Relaxed structures from a DFT study of cyclo[CH(O)CHCHCHCHCH] adsorbed on Mo(110)

They can include metastable forms and reference structures, such as a clean host or a free molecule. Learned potentials proposed many of the starting structures, and made any amorphous part.

A slab (C6H6Mo64O), relaxed in rev-vdW-DF2 with the first 32 atoms held:
77
Lattice="10.9074 0 0 -3.6358 10.2836 0 0 0 22.5" pbc="T T F"
Mo 0 0 6
Mo 2.727 0 6
Mo 5.454 0 6
Mo 8.181 0 6
Mo -0.909 2.571 6
Mo 1.818 2.571 6
Mo 4.545 2.571 6
Mo 7.272 2.571 6
Mo -1.818 5.142 6
Mo 0.909 5.142 6
Mo 3.636 5.142 6
Mo 6.363 5.142 6
Mo -2.727 7.713 6
Mo 0 7.713 6
Mo 2.727 7.713 6
Mo 5.454 7.713 6
Mo 0.909 1.285 8.226
Mo 3.636 1.285 8.226
Mo 6.363 1.285 8.226
Mo 9.089 1.285 8.226
Mo 0 3.856 8.226
Mo 2.727 3.856 8.226
Mo 5.454 3.856 8.226
Mo 8.181 3.856 8.226
Mo -0.909 6.427 8.226
Mo 1.818 6.427 8.226
Mo 4.545 6.427 8.226
Mo 7.272 6.427 8.226
Mo -1.818 8.998 8.226
Mo 0.909 8.998 8.226
Mo 3.636 8.998 8.226
Mo 6.363 8.998 8.226
Mo 8.197 0.007 10.411
Mo -3.636 10.282 10.44
Mo 5.46 0.007 10.474
Mo -0.905 2.573 10.463
Mo 1.827 2.563 10.466
Mo 4.55 2.576 10.485
Mo 7.273 2.597 10.452
Mo -1.816 5.146 10.468
Mo 0.923 5.131 10.465
Mo 3.642 5.141 10.468
Mo 6.349 5.151 10.457
Mo -0.004 7.698 10.455
Mo 2.707 7.724 10.485
Mo 5.428 7.731 10.478
Mo 8.167 7.708 10.456
Mo -0.906 10.275 10.461
Mo 0.934 1.277 12.6
Mo 6.46 1.257 12.56
Mo 9.131 1.289 12.565
Mo -0.004 3.869 12.615
Mo 2.668 3.885 12.609
Mo 8.184 3.885 12.575
Mo -0.929 6.415 12.573
Mo 1.849 6.408 12.618
Mo 4.587 6.35 12.593
Mo 7.267 6.409 12.616
Mo -1.89 8.985 12.569
Mo 6.338 9.007 12.593
Mo 3.569 1.24 12.697
Mo 5.409 3.84 12.678
Mo 0.842 8.966 12.727
Mo 3.631 9.076 12.791
O 5.165 2 14.043
C 6.752 0.216 14.724
C 0.585 10.217 14.736
C 2.062 8.226 14.829
C 0.751 8.794 14.939
C 3.257 9.048 14.932
C 5.388 0.852 15.004
H 3.258 0.334 15.094
H 2.166 7.165 15.104
H 7.575 0.786 15.172
H -0.069 8.177 15.309
H 4.104 8.666 15.507
H 5.36 1.309 16.012

A slab (C6H6Mo64O), relaxed in rev-vdW-DF2 with the first 32 atoms held:
77
Lattice="10.9074 0 0 -3.6358 10.2836 0 0 0 22.5" pbc="T T F"
Mo 0 0 6
Mo 2.727 0 6
Mo 5.454 0 6
Mo 8.181 0 6
Mo -0.909 2.571 6
Mo 1.818 2.571 6
Mo 4.545 2.571 6
Mo 7.272 2.571 6
Mo -1.818 5.142 6
Mo 0.909 5.142 6
Mo 3.636 5.142 6
Mo 6.363 5.142 6
Mo -2.727 7.713 6
Mo 0 7.713 6
Mo 2.727 7.713 6
Mo 5.454 7.713 6
Mo 0.909 1.285 8.226
Mo 3.636 1.285 8.226
Mo 6.363 1.285 8.226
Mo 9.089 1.285 8.226
Mo 0 3.856 8.226
Mo 2.727 3.856 8.226
Mo 5.454 3.856 8.226
Mo 8.181 3.856 8.226
Mo -0.909 6.427 8.226
Mo 1.818 6.427 8.226
Mo 4.545 6.427 8.226
Mo 7.272 6.427 8.226
Mo -1.818 8.998 8.226
Mo 0.909 8.998 8.226
Mo 3.636 8.998 8.226
Mo 6.363 8.998 8.226
Mo 1.803 2.55 10.422
Mo 0.908 5.119 10.448
Mo 2.756 7.724 10.441
Mo 5.471 7.723 10.447
Mo 5.448 0.011 10.456
Mo 8.18 0.012 10.47
Mo 4.53 2.583 10.475
Mo 7.253 2.583 10.462
Mo 9.978 2.562 10.453
Mo 9.089 5.14 10.461
Mo 3.64 5.157 10.504
Mo 6.343 5.15 10.488
Mo -2.719 7.699 10.471
Mo 0.016 7.696 10.469
Mo -0.905 10.275 10.454
Mo 7.273 10.275 10.467
Mo 0.913 1.23 12.57
Mo 3.637 1.258 12.616
Mo 6.327 1.333 12.61
Mo 9.086 1.299 12.594
Mo -0.006 3.824 12.593
Mo 2.658 3.753 12.646
Mo 8.167 3.876 12.596
Mo -0.894 6.444 12.631
Mo 7.316 6.448 12.594
Mo -1.804 8.993 12.614
Mo 0.903 9.033 12.605
Mo 3.664 9.026 12.55
Mo 6.368 9.004 12.595
Mo 5.491 3.858 12.713
Mo 1.858 6.525 12.701
Mo 4.557 6.464 12.696
O 4.931 5.132 14.304
C 1.329 4.371 14.563
C 0.786 5.749 14.623
C 3.103 6.581 14.732
C 2.747 4.087 14.829
H 0.628 3.589 14.924
C 1.683 6.84 14.89
H -0.265 5.858 14.958
C 3.687 5.228 15.109
H 3.735 7.417 15.071
H 1.31 7.771 15.325
H 2.944 3.175 15.4
H 4.038 5.217 16.16

A slab (C6H6Mo64O), relaxed in rev-vdW-DF2 with the first 32 atoms held:
77
Lattice="10.9074 0 0 -3.6358 10.2836 0 0 0 22.5" pbc="T T F"
Mo 0 0 6
Mo 2.727 0 6
Mo 5.454 0 6
Mo 8.181 0 6
Mo -0.909 2.571 6
Mo 1.818 2.571 6
Mo 4.545 2.571 6
Mo 7.272 2.571 6
Mo -1.818 5.142 6
Mo 0.909 5.142 6
Mo 3.636 5.142 6
Mo 6.363 5.142 6
Mo -2.727 7.713 6
Mo 0 7.713 6
Mo 2.727 7.713 6
Mo 5.454 7.713 6
Mo 0.909 1.285 8.226
Mo 3.636 1.285 8.226
Mo 6.363 1.285 8.226
Mo 9.089 1.285 8.226
Mo 0 3.856 8.226
Mo 2.727 3.856 8.226
Mo 5.454 3.856 8.226
Mo 8.181 3.856 8.226
Mo -0.909 6.427 8.226
Mo 1.818 6.427 8.226
Mo 4.545 6.427 8.226
Mo 7.272 6.427 8.226
Mo -1.818 8.998 8.226
Mo 0.909 8.998 8.226
Mo 3.636 8.998 8.226
Mo 6.363 8.998 8.226
Mo 9.982 2.549 10.421
Mo 9.088 5.119 10.448
Mo 0.028 7.724 10.441
Mo 2.743 7.723 10.447
Mo 2.72 0.011 10.456
Mo 5.452 0.011 10.47
Mo 1.802 2.583 10.474
Mo 4.526 2.583 10.461
Mo 7.25 2.561 10.453
Mo 3.616 5.15 10.488
Mo 6.362 5.139 10.46
Mo 0.913 5.157 10.505
Mo -2.711 7.695 10.469
Mo 5.461 7.699 10.471
Mo -3.632 10.275 10.454
Mo 4.545 10.274 10.467
Mo 9.092 1.228 12.57
Mo 0.909 1.257 12.616
Mo 3.599 1.333 12.61
Mo 6.358 1.298 12.594
Mo -0.071 3.751 12.645
Mo 8.173 3.823 12.592
Mo 5.439 3.876 12.595
Mo 4.587 6.447 12.594
Mo 7.285 6.442 12.631
Mo -1.825 9.032 12.605
Mo 0.936 9.025 12.551
Mo 3.64 9.003 12.596
Mo 6.376 8.992 12.614
Mo 2.763 3.857 12.713
Mo -0.87 6.524 12.702
Mo 1.828 6.462 12.697
O 2.201 5.128 14.304
C -1.403 4.365 14.562
C -1.946 5.743 14.622
C 0.371 6.575 14.733
C 0.017 4.081 14.827
H 8.805 3.583 14.924
C -1.049 6.834 14.891
H 7.911 5.852 14.957
C 0.956 5.222 15.109
H 1.003 7.411 15.073
H -1.422 7.764 15.326
H 0.212 3.169 15.399
H 1.306 5.21 16.16

A slab (C6H6Mo64O), relaxed in rev-vdW-DF2 with the first 32 atoms held:
77
Lattice="10.9074 0 0 -3.6358 10.2836 0 0 0 22.5" pbc="T T F"
Mo 0 0 6
Mo 2.727 0 6
Mo 5.454 0 6
Mo 8.181 0 6
Mo -0.909 2.571 6
Mo 1.818 2.571 6
Mo 4.545 2.571 6
Mo 7.272 2.571 6
Mo -1.818 5.142 6
Mo 0.909 5.142 6
Mo 3.636 5.142 6
Mo 6.363 5.142 6
Mo -2.727 7.713 6
Mo 0 7.713 6
Mo 2.727 7.713 6
Mo 5.454 7.713 6
Mo 0.909 1.285 8.226
Mo 3.636 1.285 8.226
Mo 6.363 1.285 8.226
Mo 9.089 1.285 8.226
Mo 0 3.856 8.226
Mo 2.727 3.856 8.226
Mo 5.454 3.856 8.226
Mo 8.181 3.856 8.226
Mo -0.909 6.427 8.226
Mo 1.818 6.427 8.226
Mo 4.545 6.427 8.226
Mo 7.272 6.427 8.226
Mo -1.818 8.998 8.226
Mo 0.909 8.998 8.226
Mo 3.636 8.998 8.226
Mo 6.363 8.998 8.226
Mo 10.902 0.004 10.44
Mo 7.284 2.587 10.449
Mo 5.481 0.009 10.457
Mo 8.18 0.017 10.453
Mo -0.908 2.572 10.473
Mo 1.823 2.573 10.46
Mo 4.563 2.568 10.473
Mo 0.908 5.138 10.477
Mo 3.635 5.136 10.456
Mo 6.37 5.141 10.46
Mo 9.092 5.128 10.463
Mo -2.719 7.707 10.477
Mo -0.008 7.694 10.454
Mo 2.726 7.707 10.46
Mo 5.445 7.724 10.466
Mo -0.903 10.278 10.465
Mo 0.929 1.264 12.598
Mo 3.58 1.258 12.631
Mo 9.095 1.278 12.585
Mo 2.741 3.84 12.612
Mo 5.451 3.85 12.599
Mo -0.01 3.905 12.62
Mo 8.187 3.864 12.605
Mo 1.926 6.396 12.644
Mo 4.594 6.39 12.594
Mo 7.277 6.418 12.601
Mo 0.922 8.957 12.558
Mo 6.377 8.986 12.6
Mo -1.906 9.053 12.627
Mo 6.361 1.234 12.703
Mo -0.859 6.413 12.67
Mo 3.663 8.981 12.734
O -0.549 8.217 14.062
C 4.32 0.016 14.515
C 1.853 8.091 14.487
H 3.413 0.584 14.837
H 1.82 7.014 14.804
C 5.588 0.693 14.852
C 0.547 8.81 14.894
C 3.117 8.76 14.88
C 3.138 10.193 14.985
H 7.654 0.37 15.438
H 5.544 1.65 15.379
H 3.88 8.191 15.416
H 0.262 8.639 15.951

A slab (C6H6Mo64O), relaxed in rev-vdW-DF2 with the first 32 atoms held:
77
Lattice="10.9074 0 0 -3.6358 10.2836 0 0 0 22.5" pbc="T T F"
Mo 0 0 6
Mo 2.727 0 6
Mo 5.454 0 6
Mo 8.181 0 6
Mo -0.909 2.571 6
Mo 1.818 2.571 6
Mo 4.545 2.571 6
Mo 7.272 2.571 6
Mo -1.818 5.142 6
Mo 0.909 5.142 6
Mo 3.636 5.142 6
Mo 6.363 5.142 6
Mo -2.727 7.713 6
Mo 0 7.713 6
Mo 2.727 7.713 6
Mo 5.454 7.713 6
Mo 0.909 1.285 8.226
Mo 3.636 1.285 8.226
Mo 6.363 1.285 8.226
Mo 9.089 1.285 8.226
Mo 0 3.856 8.226
Mo 2.727 3.856 8.226
Mo 5.454 3.856 8.226
Mo 8.181 3.856 8.226
Mo -0.909 6.427 8.226
Mo 1.818 6.427 8.226
Mo 4.545 6.427 8.226
Mo 7.272 6.427 8.226
Mo -1.818 8.998 8.226
Mo 0.909 8.998 8.226
Mo 3.636 8.998 8.226
Mo 6.363 8.998 8.226
Mo 7.271 2.562 10.45
Mo 9.988 2.56 10.447
Mo 9.081 5.148 10.418
Mo 0.916 5.155 10.448
Mo 5.454 0 10.468
Mo 1.818 2.571 10.477
Mo 4.543 2.579 10.469
Mo 3.648 5.137 10.46
Mo 6.372 5.135 10.476
Mo -2.718 7.706 10.476
Mo 0.008 7.716 10.45
Mo 2.738 7.711 10.47
Mo 5.462 7.707 10.467
Mo -3.628 10.273 10.46
Mo -0.918 10.282 10.469
Mo 4.55 10.273 10.47
Mo -0.013 3.866 12.533
Mo 3.69 1.247 12.616
Mo 6.362 1.28 12.599
Mo 9.09 1.266 12.596
Mo 5.407 3.842 12.605
Mo 1.837 6.434 12.595
Mo 4.549 6.409 12.621
Mo 7.24 6.449 12.623
Mo -1.821 9.046 12.605
Mo 0.913 9 12.599
Mo 3.652 8.987 12.604
Mo 6.381 9.001 12.621
Mo 0.975 1.285 12.667
Mo 2.748 3.795 12.667
Mo 8.219 3.853 12.681
Mo -0.893 6.391 12.682
O 1.091 3.081 14.134
C 9.559 3.249 14.598
C 0.113 5.321 14.603
C 8.545 5.515 14.752
H 9.469 2.201 14.945
C 0.037 3.823 14.936
C 8.397 4.08 14.869
C -1.061 6.137 14.87
H 1.07 5.758 14.951
H 7.678 6.126 15.065
H 7.522 3.662 15.371
H -0.962 7.101 15.372
H 0.31 3.628 15.991
